Relaxed structures from a DFT study of a Si dangling bond (backed by three Si, a centre of the Pb family) near the interface of Si2N2O on Si(001)

They can include metastable forms and reference structures, such as a clean host or a free molecule. Learned potentials proposed many of the starting structures, and made any amorphous part.

A reaction's end (H10N51O25Si161, net moment 1 μB), relaxed in r2SCAN:
247
Lattice="11.5491 0 0 0 11.5491 0 -0.0578 0.2343 28.0609" pbc="T T T"
O 7.356 7.494 0.128
N 11.321 0.239 0.177
N 3.496 3.337 0.369
Si 9.489 3.914 0.728
Si 6.533 11.487 0.672
Si 1.376 0.339 0.898
Si 5.097 3.704 0.927
Si 5.886 7.638 0.881
Si 1.359 7.774 0.922
Si 9.695 0.102 0.989
Si 10.474 7.81 1.003
Si 2.07 4.025 1.149
Si 1.892 9.814 2.047
Si 5.809 1.811 2.106
Si 9.617 5.871 2.087
Si 5.955 9.652 2.106
Si 5.581 5.711 2.192
Si 9.52 2.063 2.257
Si 9.751 9.678 2.257
Si 1.666 2.088 2.419
Si 1.917 5.982 2.373
Si 3.891 9.759 3.383
Si 3.803 1.913 3.486
Si 7.638 5.811 3.451
Si 7.617 1.985 3.594
Si 11.469 5.772 3.603
Si 7.779 9.618 3.574
Si 0.086 9.748 3.622
Si 11.353 2.038 3.746
Si 3.821 5.924 3.695
Si 3.821 0.044 4.889
Si 3.827 3.875 4.87
Si 7.663 3.933 4.9
Si 7.674 7.701 4.914
Si 11.528 7.762 4.918
Si 3.858 7.893 4.914
Si 7.69 11.578 4.916
Si 11.505 0.072 5.018
Si 11.469 3.942 5.051
Si 1.919 0.065 6.3
Si 5.749 0.055 6.261
Si 1.921 3.885 6.271
Si 5.734 3.929 6.252
Si 9.534 3.929 6.338
Si 9.598 7.743 6.294
Si 1.919 7.778 6.273
Si 5.757 7.795 6.298
Si 9.57 11.589 6.338
Si 5.752 2.002 7.615
Si 1.933 5.816 7.61
Si 5.722 5.835 7.634
Si 1.915 1.989 7.655
Si 9.574 1.989 7.667
Si 9.579 5.835 7.686
Si 1.892 9.689 7.658
Si 5.746 9.713 7.663
Si 9.569 9.665 7.681
Si 3.838 2.01 9.001
Si 7.651 1.997 9.016
Si 11.522 1.991 8.997
Si 0.004 5.793 8.977
Si 3.813 5.802 9.015
Si 7.64 5.827 9.017
Si 3.819 9.702 9.029
Si 7.646 9.7 9.042
Si 11.521 9.676 9.018
Si -0.005 7.709 10.322
Si 3.808 7.735 10.335
Si 3.824 0.115 10.377
Si 7.641 0.095 10.389
Si -0.01 3.893 10.393
Si 3.813 3.891 10.424
Si 7.653 3.9 10.404
Si 7.629 7.749 10.355
Si 11.522 11.627 10.356
Si 9.599 7.707 11.629
Si 1.892 0.15 11.731
Si 1.902 7.747 11.703
Si 5.705 7.699 11.705
Si 9.599 11.619 11.705
Si 5.727 0.107 11.772
Si 1.883 3.894 11.817
Si 5.738 3.863 11.794
Si 9.609 3.887 11.756
Si 9.603 9.628 12.941
Si 5.67 9.649 12.976
Si 1.89 9.729 12.967
Si 9.612 1.953 13.106
Si 5.738 5.793 13.121
Si 9.558 5.846 13.064
Si 1.913 5.861 13.128
Si 1.918 1.994 13.249
Si 5.759 1.99 13.25
Si 7.639 9.494 14.185
Si 3.762 9.702 14.348
Si -0.026 9.799 14.279
Si 11.474 6.001 14.393
Si 7.769 1.897 14.546
Si 7.666 5.747 14.483
Si 3.845 5.803 14.519
Si 3.831 1.985 14.687
Si 0.401 2.03 15.119
Si 7.642 11.307 15.57
Si 7.565 7.72 15.739
Si 3.769 7.809 15.727
Si -0.033 7.985 15.692
Si 7.783 3.852 15.923
Si 11.508 4.262 15.912
Si 3.792 11.456 15.911
Si 11.396 11.389 15.991
H 1.608 2.032 16.07
Si 3.789 4 16.075
Si 9.53 8.134 16.916
Si 5.84 10.724 16.922
Si 1.858 7.877 17.104
Si 5.63 8.206 17.082
Si 9.312 11.007 17.164
Si 5.856 3.691 17.255
Si 1.821 11.096 17.274
Si 9.676 4.368 17.381
Si 1.797 4.678 17.354
O 9.184 0.867 17.963
H 10.895 2.471 18.029
N 1.931 9.445 18.005
N 1.703 6.328 18.063
N 9.083 9.496 18.056
N 6.06 2.244 18.295
N 10.183 3.011 18.518
O 1.516 3.529 18.525
Si 9.741 6.537 18.522
O 5.291 7.316 18.461
N 1.94 0.672 18.613
N 6.253 4.732 18.632
Si 6.203 0.55 18.754
N 8.239 7.117 19.148
H 10.66 3.483 19.287
Si 8.96 1.678 19.373
Si 1.749 2.212 19.443
Si 5.461 6.014 19.442
Si 8.291 8.818 19.502
Si 6.599 3.318 19.553
N 4.884 11.24 19.609
Si 3.337 0.354 19.718
Si 1.114 6.579 19.708
N 11.013 7.053 19.657
Si 1.665 9.465 19.705
N 7.548 0.631 19.858
O 6.831 9.421 19.934
N 3.377 2.061 19.993
N 8.178 3.141 20.049
N 4.064 5.171 20.013
H 7.896 6.638 19.975
O 0.082 9.661 20.033
N 2.107 7.924 20.369
O 10.096 1.191 20.461
N 2.534 10.642 20.614
Si 4.087 3.444 20.685
Si 10.844 8.415 20.735
N 1.304 5.337 20.815
Si 5.534 10.047 20.763
N 0.794 2.505 20.941
O 5.671 3.185 20.892
O 6.236 6.493 20.854
N 9.225 8.788 20.96
Si 2.968 5.498 21.272
Si 7.55 0.397 21.547
N 4.732 8.629 21.455
Si 10.834 2.061 21.609
Si 8.426 3.309 21.745
O 10.057 3.512 21.79
Si 1.313 3.917 21.806
Si 3.083 8.154 21.83
N 3.026 3.899 21.896
N 6.075 11.185 21.971
Si 5.902 7.48 22.13
O -0.022 8.21 22.199
H 7.721 4.465 22.278
Si 2.442 10.801 22.289
N 8.736 11.004 22.331
N 8.053 1.798 22.521
N 3.049 6.605 22.543
Si 8.684 9.325 22.491
O 3.646 0.196 22.707
N 7.162 8.513 22.756
O 1.093 11.448 22.847
N 2.595 9.284 23.006
Si 5.169 0.353 23.205
N 10.757 1.431 23.234
Si 9.135 0.728 23.423
N 5.181 2.061 23.4
H 6.05 2.577 23.411
N 0.795 4.269 23.461
N 5.376 6.418 23.493
H 6.765 8.882 23.622
Si 11.096 8.091 23.759
Si 0.817 1.098 23.903
O 7.941 6.114 23.893
N 9.731 9.142 23.926
N 2.206 2.134 23.97
Si 3.772 5.991 24.014
N 10.529 6.514 23.955
Si 3.88 2.62 24.312
Si 11.309 5.115 24.446
N 3.496 4.328 24.454
Si 6.521 5.993 24.637
Si 1.891 3.685 24.679
Si 2.192 9.38 24.66
Si 9.205 5.966 24.845
N 5.411 11.368 24.806
N 0.877 8.234 24.859
N 8.514 11.571 24.915
N 9.859 4.369 25.029
H 1.78 10.716 24.969
H 5.219 10.42 25.103
O 6.555 4.484 25.234
Si 9.203 10.044 25.294
N 3.202 6.796 25.433
O 0.567 0.731 25.467
O 6.426 7.121 25.815
O 3.454 9.312 25.754
N 0.656 5.553 25.897
Si 1.504 7 25.892
N 4.123 2.081 25.979
Si 5.413 0.976 26.069
O 8.079 9.2 26.128
N 6.856 1.962 26.152
N 9.785 1.748 26.33
N 1.629 3.254 26.345
O 8.915 6.695 26.27
O 10.414 10.501 26.292
Si 8.249 0.987 26.374
Si 9.751 3.443 26.454
Si 10.973 0.49 26.551
Si 6.868 3.63 26.604
Si 7.699 7.717 26.63
Si 3.545 7.96 26.668
Si 2.936 2.44 27.152
Si 0.789 4.43 27.269
N 8.36 3.889 27.377
N 1.982 7.691 27.408
O 5.444 11.652 27.455
O 5.771 4.242 27.582
N 10.78 3.986 27.706
H 10.021 8.192 27.651
O 2.4 1.02 27.795
O 4.708 8.037 27.752
N 8.135 0.291 28.01

A reaction's end (H10N51O25Si161, net moment 1 μB), relaxed in HSE06:
247
Lattice="11.5491 0 0 0 11.5491 0 -0.0578 0.2343 28.0609" pbc="T T T"
O 7.337 7.47 0.094
N 11.326 0.227 0.173
N 3.504 3.324 0.366
Si 9.503 3.913 0.728
Si 6.544 11.498 0.692
Si 1.381 0.325 0.901
Si 5.099 3.693 0.941
Si 5.88 7.629 0.865
Si 1.358 7.755 0.908
Si 9.704 0.102 0.993
Si 10.476 7.805 1.007
Si 2.082 4.017 1.147
Si 1.895 9.8 2.037
Si 5.822 1.813 2.127
Si 9.626 5.868 2.09
Si 5.963 9.647 2.097
Si 5.584 5.711 2.192
Si 9.536 2.067 2.254
Si 9.759 9.677 2.257
Si 1.677 2.082 2.414
Si 1.923 5.978 2.367
Si 7.646 5.819 3.446
Si 3.899 9.762 3.373
Si 3.811 1.923 3.49
Si 7.637 2 3.597
Si 11.477 5.778 3.599
Si 7.788 9.622 3.568
Si 0.097 9.749 3.616
Si 11.367 2.047 3.745
Si 3.827 5.935 3.694
Si 3.834 0.049 4.883
Si 3.838 3.888 4.87
Si 7.68 3.948 4.9
Si 7.689 7.709 4.911
Si -0.01 7.769 4.915
Si 3.872 7.907 4.913
Si 7.708 11.587 4.906
Si 11.521 0.08 5.01
Si 11.485 3.953 5.051
Si 5.768 0.072 6.247
Si 5.751 3.948 6.247
Si 1.933 0.082 6.292
Si 9.587 0.055 6.329
Si 1.936 3.906 6.272
Si 9.551 3.947 6.337
Si 1.93 7.796 6.267
Si 5.776 7.811 6.294
Si 9.611 7.759 6.293
Si 1.933 2.007 7.647
Si 5.773 2.018 7.599
Si 1.948 5.841 7.607
Si 5.745 5.854 7.63
Si 1.908 9.71 7.645
Si 5.776 9.735 7.649
Si 9.592 2.004 7.66
Si 9.597 5.853 7.686
Si 9.587 9.685 7.674
Si -0.008 2.014 8.991
Si 3.862 2.036 8.982
Si 7.668 2.02 9.007
Si 0.021 5.818 8.978
Si 3.833 5.834 9.007
Si 7.66 5.849 9.021
Si -0.009 9.706 9.01
Si 3.845 9.732 8.997
Si 7.67 9.735 9.042
Si 3.852 0.136 10.346
Si 0.019 7.743 10.316
Si 3.847 7.78 10.312
Si -0.003 0.107 10.356
Si 7.673 0.131 10.396
Si 0.01 3.915 10.389
Si 3.833 3.918 10.403
Si 7.675 3.918 10.404
Si 7.659 7.782 10.35
Si 9.627 7.75 11.63
Si 9.627 0.122 11.714
Si 1.934 0.185 11.703
Si 9.627 3.913 11.749
Si 5.734 7.749 11.694
Si 1.943 7.792 11.669
Si 5.738 0.145 11.752
Si 1.914 3.916 11.795
Si 5.746 3.901 11.776
Si 9.636 9.678 12.945
Si 1.924 9.77 12.941
Si 9.596 5.878 13.048
Si 5.707 9.7 12.974
Si 5.768 5.84 13.096
Si 1.968 5.901 13.07
Si 1.912 2.014 13.24
Si 5.729 2.027 13.229
Si 9.669 2.001 13.16
Si 7.675 9.57 14.2
Si -0.004 6.055 14.332
Si 3.788 9.714 14.332
Si 0.017 9.862 14.269
Si 7.739 1.958 14.503
Si 3.876 5.827 14.494
Si 7.697 5.808 14.46
Si 3.808 1.997 14.698
Si -0.012 2.06 14.667
Si 7.656 11.399 15.588
Si 3.788 7.821 15.714
Si 7.606 7.778 15.724
Si -0.006 8.032 15.652
Si 0.102 4.238 15.754
Si 7.83 3.903 15.872
Si 3.808 11.454 15.905
Si 11.449 11.524 15.943
Si 3.855 4.021 16.06
Si 9.558 8.327 16.875
Si 5.852 10.684 16.888
Si 9.781 4.681 17.087
Si 1.864 7.887 17.073
Si 5.662 8.173 17.055
Si 5.929 3.655 17.226
Si 9.361 11.156 17.152
Si 1.872 4.673 17.297
Si 1.843 11.115 17.257
N 1.704 6.317 18.024
N 1.911 9.46 17.988
O 9.273 1.026 18.054
H 10.393 2.583 18.095
N 9.088 9.657 18.06
N 6.089 2.174 18.277
N 10.338 3.542 18.444
Si 9.795 6.71 18.412
O 5.341 7.234 18.413
O 1.556 3.513 18.476
N 1.955 0.666 18.614
N 6.335 4.668 18.641
Si 6.138 0.47 18.728
H 11.263 3.804 18.78
N 8.273 7.204 19.061
H 9.644 3.569 19.213
Si 1.777 2.207 19.423
Si 5.52 5.962 19.421
Si 6.63 3.235 19.518
Si 8.3 8.888 19.475
Si 8.807 1.359 19.562
N 11.034 7.069 19.632
N 4.852 11.193 19.613
Si 3.321 0.33 19.728
Si 1.128 6.573 19.673
Si 1.661 9.459 19.689
N 7.455 0.427 19.92
H 7.932 6.704 19.874
N 3.395 2.038 19.994
N 8.231 2.957 19.997
N 4.127 5.119 20.005
O 6.81 9.382 19.951
O 0.089 9.666 20.046
N 2.111 7.913 20.342
O 10.116 1.123 20.479
N 2.524 10.625 20.624
Si 4.13 3.409 20.684
Si 10.851 8.413 20.726
N 1.34 5.309 20.76
O 6.286 6.468 20.822
Si 5.503 9.998 20.763
N 0.791 2.502 20.906
O 5.72 3.108 20.867
N 9.233 8.807 20.94
Si 2.998 5.47 21.232
N 4.727 8.573 21.437
Si 7.455 0.307 21.643
Si 10.852 2.039 21.606
Si 8.415 3.226 21.722
O 10.029 3.461 21.767
Si 1.335 3.903 21.784
Si 3.076 8.125 21.811
N 3.047 3.878 21.873
N 5.991 11.114 22.023
H 7.694 4.418 22.141
Si 5.91 7.434 22.103
O -0.038 8.179 22.191
Si 2.407 10.769 22.298
N 8.692 10.964 22.364
N 8.019 1.744 22.519
N 3.056 6.573 22.508
Si 8.682 9.278 22.489
N 7.17 8.455 22.745
O 1.063 11.432 22.842
O 3.586 11.718 22.765
N 2.577 9.245 22.991
N 10.745 1.413 23.225
Si 5.104 0.314 23.255
Si 9.133 0.698 23.43
N 5.143 2.027 23.394
N 0.787 4.252 23.421
H 6.025 2.512 23.471
N 5.379 6.372 23.46
H 6.797 8.771 23.639
Si 11.087 8.063 23.753
Si 0.809 1.083 23.906
O 7.939 6.035 23.864
N 10.518 6.49 23.949
N 9.729 9.12 23.921
N 2.178 2.138 23.966
Si 3.771 5.969 23.986
Si 3.848 2.603 24.316
N 3.477 4.316 24.44
Si 11.304 5.09 24.416
Si 6.521 5.963 24.616
Si 2.178 9.34 24.649
Si 1.869 3.698 24.687
Si 9.196 5.929 24.832
N 0.867 8.195 24.847
N 5.401 11.355 24.844
H 1.741 10.674 24.934
N 8.522 11.565 24.923
N 9.868 4.345 25.02
H 5.207 10.415 25.158
O 6.541 4.475 25.251
Si 9.205 10.031 25.292
N 3.209 6.797 25.394
O 0.56 0.7 25.459
O 3.429 9.301 25.75
N 0.709 5.488 25.838
O 6.433 7.126 25.756
Si 1.516 6.964 25.866
N 4.119 2.077 25.977
Si 5.415 0.983 26.089
N 6.863 1.958 26.147
O 8.081 9.184 26.112
O 8.9 6.675 26.241
N 9.794 1.737 26.326
N 1.629 3.22 26.346
O 10.412 10.487 26.287
Si 8.256 0.984 26.387
Si 9.761 3.431 26.455
Si 10.972 0.473 26.554
Si 6.878 3.621 26.616
Si 7.692 7.702 26.604
Si 3.537 7.943 26.654
Si 2.938 2.425 27.161
Si 0.803 4.405 27.262
N 8.374 3.879 27.373
N 1.978 7.646 27.387
O 5.449 11.68 27.48
O 5.789 4.221 27.603
N 10.787 3.995 27.692
O 4.703 8.017 27.73
H 10.007 8.171 27.657
O 2.406 1.005 27.798
N 8.142 0.296 28.015

A reaction's end (H10N51O25Si161, net moment 1 μB), relaxed in HSE06:
247
Lattice="11.5491 0 0 0 11.5491 0 -0.0578 0.2343 28.0609" pbc="T T T"
O 7.322 7.507 0.133
N 11.325 0.234 0.168
N 3.504 3.359 0.39
Si 6.526 11.513 0.67
Si 9.501 3.902 0.754
Si 5.842 7.686 0.849
Si 1.374 0.363 0.899
Si 1.38 7.817 0.896
Si 9.703 0.11 0.99
Si 5.101 3.721 0.955
Si 10.486 7.819 1.012
Si 2.081 4.039 1.178
Si 5.807 1.825 2.13
Si 9.622 5.88 2.096
Si 5.943 9.679 2.108
Si 1.887 9.839 2.06
Si 5.559 5.753 2.183
Si 9.525 2.06 2.281
Si 9.753 9.688 2.264
Si 1.666 2.1 2.435
Si 1.921 6.019 2.364
Si 7.628 5.836 3.447
Si 3.885 9.776 3.396
Si 3.8 1.922 3.503
Si 7.618 1.994 3.616
Si 11.473 5.795 3.607
Si 7.775 9.629 3.577
Si 0.083 9.762 3.635
Si 3.813 5.947 3.704
Si 11.355 2.052 3.771
Si 3.816 0.054 4.907
Si 3.82 3.892 4.877
Si 7.658 3.956 4.907
Si 7.671 7.715 4.926
Si 11.525 7.777 4.934
Si 3.856 7.911 4.932
Si 7.687 11.583 4.931
Si 11.502 0.083 5.038
Si 11.469 3.966 5.066
Si 1.915 0.072 6.318
Si 5.743 0.058 6.274
Si 1.92 3.9 6.288
Si 5.727 3.943 6.261
Si 1.915 7.792 6.291
Si 5.756 7.807 6.316
Si 9.594 7.757 6.316
Si 9.53 3.954 6.357
Si 9.566 11.598 6.357
Si 5.742 2.009 7.618
Si 1.932 5.831 7.631
Si 1.91 1.999 7.668
Si 9.565 2.002 7.683
Si 5.716 5.844 7.654
Si 9.577 5.855 7.723
Si 1.888 9.7 7.679
Si 5.744 9.723 7.687
Si 9.563 9.678 7.711
Si 3.832 2.014 9.011
Si 7.633 1.997 9.023
Si 11.518 1.997 9.013
Si 0.014 5.806 9.013
Si 3.809 5.819 9.043
Si 7.625 5.838 9.048
Si 11.521 9.689 9.045
Si 3.813 9.709 9.05
Si 7.638 9.715 9.077
Si 3.82 0.122 10.394
Si 7.628 0.111 10.428
Si 11.521 0.091 10.386
Si -0.003 3.89 10.418
Si 3.806 3.893 10.432
Si 7.645 3.892 10.413
Si 0.012 7.728 10.36
Si 3.805 7.752 10.372
Si 7.598 7.764 10.391
Si 9.59 7.694 11.625
Si 9.59 11.631 11.73
Si 5.701 0.11 11.809
Si 1.899 0.154 11.759
Si 1.896 3.877 11.848
Si 5.727 3.877 11.798
Si 9.597 3.857 11.754
Si 1.917 7.777 11.765
Si 5.679 7.753 11.773
Si 9.567 9.614 12.923
Si 9.538 5.816 13.036
Si 1.89 9.77 13.048
Si 5.717 5.804 13.127
Si 1.908 5.852 13.142
Si 5.582 9.7 13.093
Si 9.655 1.952 13.18
Si 1.904 1.973 13.312
Si 5.727 2.008 13.262
Si 7.619 9.506 14.184
Si 11.468 9.779 14.264
Si 11.444 5.916 14.367
Si 7.739 1.907 14.531
Si 7.656 5.749 14.461
Si 3.836 5.818 14.538
Si 3.651 9.839 14.597
Si 3.832 2.027 14.75
Si 11.504 1.982 14.709
Si 11.47 7.912 15.611
Si 7.752 11.32 15.563
Si 7.562 7.717 15.718
Si 3.74 7.814 15.762
Si 7.77 3.859 15.895
Si 11.5 4.133 15.867
Si 11.395 11.419 15.94
Si 3.779 4.019 16.124
Si 4.077 11.642 16.17
Si 9.523 8.134 16.892
Si 1.831 10.6 16.893
Si 1.769 7.696 17.036
Si 6.05 10.655 16.96
Si 5.642 8.161 17.076
Si 5.874 3.652 17.246
Si 9.374 11.021 17.198
Si 9.656 4.36 17.337
Si 1.741 4.595 17.366
N 2.998 11.664 17.607
N 1.708 9.216 17.932
N 1.615 6.231 18.035
N 9.104 9.491 18.041
O 9.27 0.842 18.055
H 10.845 2.528 18.152
N 6.112 2.182 18.251
O 5.312 7.256 18.437
Si 9.729 6.534 18.482
N 10.084 3.06 18.563
O 1.371 3.595 18.612
N 6.247 4.67 18.638
Si 6.293 0.501 18.772
H 0.749 1.177 18.985
N 8.232 7.114 19.118
Si 3.412 0.284 19.315
H 10.485 3.583 19.339
Si 8.955 1.7 19.433
Si 5.44 5.955 19.417
Si 8.3 8.811 19.485
Si 1.451 2.308 19.61
Si 6.548 3.247 19.553
N 10.992 7.017 19.637
Si 1.592 9.417 19.616
N 4.967 11.262 19.634
Si 1.097 6.557 19.691
N 3.138 1.971 19.771
N 7.592 0.62 19.901
N 4.016 5.113 19.919
H 7.871 6.631 19.933
O 6.849 9.417 19.924
N 8.102 3.129 20.131
O 0.048 9.622 20.067
N 2.113 7.913 20.297
N 2.406 10.777 20.296
Si 3.936 3.337 20.515
O 10.076 1.296 20.558
Si 10.814 8.359 20.73
O 5.494 3.005 20.772
O 6.177 6.451 20.841
Si 5.573 10.062 20.769
N 1.309 5.393 20.867
N 9.208 8.765 20.953
N 0.674 2.655 21.123
Si 3.001 5.471 21.23
N 4.74 8.641 21.424
Si 7.572 0.375 21.585
Si 10.726 2.173 21.75
Si 3.086 8.151 21.742
Si 8.297 3.293 21.825
N 3.003 3.852 21.822
Si 1.292 4.02 21.9
O 9.903 3.586 21.952
Si 2.4 10.896 22.034
N 6.114 11.15 22.008
Si 5.888 7.468 22.109
O 11.486 8.114 22.182
H 7.468 4.372 22.346
N 8.769 10.989 22.352
O 3.663 0.192 22.498
N 3.116 6.609 22.484
Si 8.682 9.309 22.487
N 8.023 1.76 22.585
N 7.163 8.486 22.738
O 1.109 11.58 22.691
N 2.5 9.36 22.783
Si 5.129 0.35 23.16
N 10.726 1.448 23.317
N 5.17 2.051 23.389
H 6.05 2.543 23.396
Si 9.123 0.704 23.471
N 0.825 4.355 23.547
N 5.391 6.424 23.496
H 6.764 8.836 23.608
Si 11.084 8.069 23.748
Si 0.826 1.102 23.884
O 7.951 6.083 23.911
N 9.731 9.13 23.921
N 2.212 2.147 23.983
Si 3.785 6.002 23.993
N 10.517 6.517 24.033
Si 3.892 2.631 24.304
N 3.512 4.336 24.411
Si 2.188 9.402 24.474
Si 11.323 5.154 24.554
Si 6.527 5.994 24.647
Si 1.922 3.692 24.697
N 0.923 8.232 24.766
H 1.771 10.731 24.806
N 5.309 11.391 24.779
Si 9.193 5.939 24.89
N 8.496 11.541 24.946
N 9.886 4.367 25.09
H 5.104 10.45 25.084
O 6.559 4.499 25.275
Si 9.211 10.022 25.3
O 0.589 0.697 25.449
N 3.202 6.789 25.423
O 3.467 9.304 25.552
O 6.422 7.137 25.805
Si 1.515 7.049 25.886
Si 5.406 0.995 26.047
N 4.133 2.125 25.985
N 0.627 5.634 26.004
N 6.866 1.959 26.141
O 8.106 9.174 26.142
N 9.795 1.723 26.326
O 8.876 6.654 26.314
O 10.431 10.484 26.279
Si 8.252 0.977 26.39
N 1.645 3.312 26.358
Si 10.988 0.47 26.538
Si 9.772 3.413 26.492
Si 6.884 3.619 26.625
Si 7.686 7.708 26.644
Si 3.554 8.03 26.585
Si 2.948 2.479 27.164
Si 0.791 4.459 27.31
N 8.378 3.849 27.408
N 2.001 7.811 27.362
O 5.456 11.672 27.437
O 5.801 4.221 27.621
N 10.799 3.948 27.745
O 4.709 8.143 27.68
H 10.008 8.19 27.667
O 2.394 1.063 27.799
N 8.135 0.304 28.027
